Relaxed surfaces of TaPdNi2 (I4/mmm)

Miller indices refer to the conventional cell with roughly a = 3.8 Å, c = 7.5 Å. A slab's termination, or an adsorbate's site, needn't be the most stable one. Unless it was free, the lattice is the bulk crystal's, which may come from another functional.

A (112) slab (8 Ni, 4 Pd and 4 Ta atoms), relaxed in RPBE:
16
Lattice="4.6492 0 0 0 5.4021 0 0 0 21.4954" pbc="T T F"
Pd 1.542 0 7.297
Ni 3.871 1.326 7.52
Ni 3.871 4.076 7.52
Ta 1.576 2.701 7.617
Ta 0.032 0 9.537
Ni 2.294 1.352 9.66
Pd 4.607 2.701 9.689
Ni 2.294 4.05 9.66
Pd 3.123 0 11.807
Ni 0.786 1.349 11.835
Ni 0.786 4.053 11.835
Ta 3.048 2.701 11.958
Ta 1.504 0 13.879
Ni 3.858 1.375 13.976
Ni 3.858 4.027 13.976
Pd 1.538 2.701 14.198

A (112) slab with C added as an adsorbate (1 C, 16 Ni, 8 Pd and 8 Ta atoms), relaxed in RPBE with the first 16 atoms held:
33
Lattice="4.6492 5.4021 0 -4.6492 5.4021 0 0 0 21.4954" pbc="T T F"
Pd -3.107 5.402 6.047
Pd 1.542 5.402 6.047
Ni -0.778 1.326 6.27
Ni -0.778 4.076 6.27
Ni -0.778 6.728 6.27
Ni -0.778 9.478 6.27
Ta 1.576 2.701 6.367
Ta 1.576 8.103 6.367
Ta -4.617 5.402 8.287
Ta 0.032 5.402 8.287
Pd -0.043 2.701 8.439
Ni -2.355 4.05 8.41
Ni 2.294 4.05 8.41
Ni -2.355 6.754 8.41
Ni 2.294 6.754 8.41
Pd -0.043 8.103 8.439
Ni 0.761 1.382 10.569
Ni 0.776 4.088 10.609
Pd -1.568 5.402 10.553
Pd 3.156 5.402 10.627
Ni 0.776 6.717 10.609
Ni 0.761 9.422 10.569
Ta -1.647 2.737 10.652
Ta -1.647 8.067 10.652
Ta -3.379 5.402 12.638
Ni -0.82 4.133 12.711
Ta 1.61 5.402 12.735
Ni -0.82 6.671 12.711
Ni -0.788 1.717 12.789
Ni -0.788 9.087 12.789
Pd 1.508 2.709 12.887
Pd 1.508 8.095 12.887
C 3.785 5.402 13.309

A (112) slab with C added as an adsorbate (1 C, 16 Ni, 8 Pd and 8 Ta atoms), relaxed in RPBE with the first 16 atoms held:
33
Lattice="4.6492 5.4021 0 -4.6492 5.4021 0 0 0 21.4954" pbc="T T F"
Pd -3.107 5.402 6.047
Pd 1.542 5.402 6.047
Ni -0.778 1.326 6.27
Ni -0.778 4.076 6.27
Ni -0.778 6.728 6.27
Ni -0.778 9.478 6.27
Ta 1.576 2.701 6.367
Ta 1.576 8.103 6.367
Ta -4.617 5.402 8.287
Ta 0.032 5.402 8.287
Pd -0.043 2.701 8.439
Ni -2.355 4.05 8.41
Ni 2.294 4.05 8.41
Ni -2.355 6.754 8.41
Ni 2.294 6.754 8.41
Pd -0.043 8.103 8.439
Pd -1.514 5.386 10.533
Pd 3.135 5.419 10.533
Ni 0.81 1.386 10.603
Ni 0.81 4.016 10.603
Ni 0.774 6.708 10.561
Ni 0.774 9.498 10.561
Ta -1.633 2.701 10.702
Ta -1.559 8.103 10.778
Ta -3.129 5.386 12.617
Ta 1.52 5.418 12.617
Ni -0.792 1.473 12.727
Ni -0.792 3.929 12.727
Ni -0.783 6.403 12.808
Ni -0.783 9.804 12.808
Pd 1.326 8.103 12.932
Pd 1.652 2.701 13.039
C -0.832 8.103 13.225

A (112) slab with O added as an adsorbate (16 Ni, 1 O, 8 Pd and 8 Ta atoms), relaxed in RPBE with the first 16 atoms held:
33
Lattice="4.6492 5.4021 0 -4.6492 5.4021 0 0 0 21.4954" pbc="T T F"
Pd -3.107 5.402 6.047
Pd 1.542 5.402 6.047
Ni -0.778 1.326 6.27
Ni -0.778 4.076 6.27
Ni -0.778 6.728 6.27
Ni -0.778 9.478 6.27
Ta 1.576 2.701 6.367
Ta 1.576 8.103 6.367
Ta -4.617 5.402 8.287
Ta 0.032 5.402 8.287
Pd -0.043 2.701 8.439
Ni -2.355 4.05 8.41
Ni 2.294 4.05 8.41
Ni -2.355 6.754 8.41
Ni 2.294 6.754 8.41
Pd -0.043 8.103 8.439
Pd -1.501 5.402 10.527
Ni 0.767 1.336 10.598
Ni 0.778 4.049 10.572
Pd 3.114 5.405 10.552
Ni 0.778 6.756 10.571
Ni 0.767 9.47 10.594
Ta -1.597 2.703 10.724
Ta -1.6 8.1 10.72
Ta 1.461 5.404 12.598
Ni -0.808 4.043 12.742
Ni -0.805 6.765 12.743
Ni -0.837 9.417 12.722
Ni -0.84 1.378 12.751
Ta -3.131 5.4 12.759
Pd 1.508 2.749 12.901
Pd 1.513 8.063 12.901
O -4.392 5.44 14.084
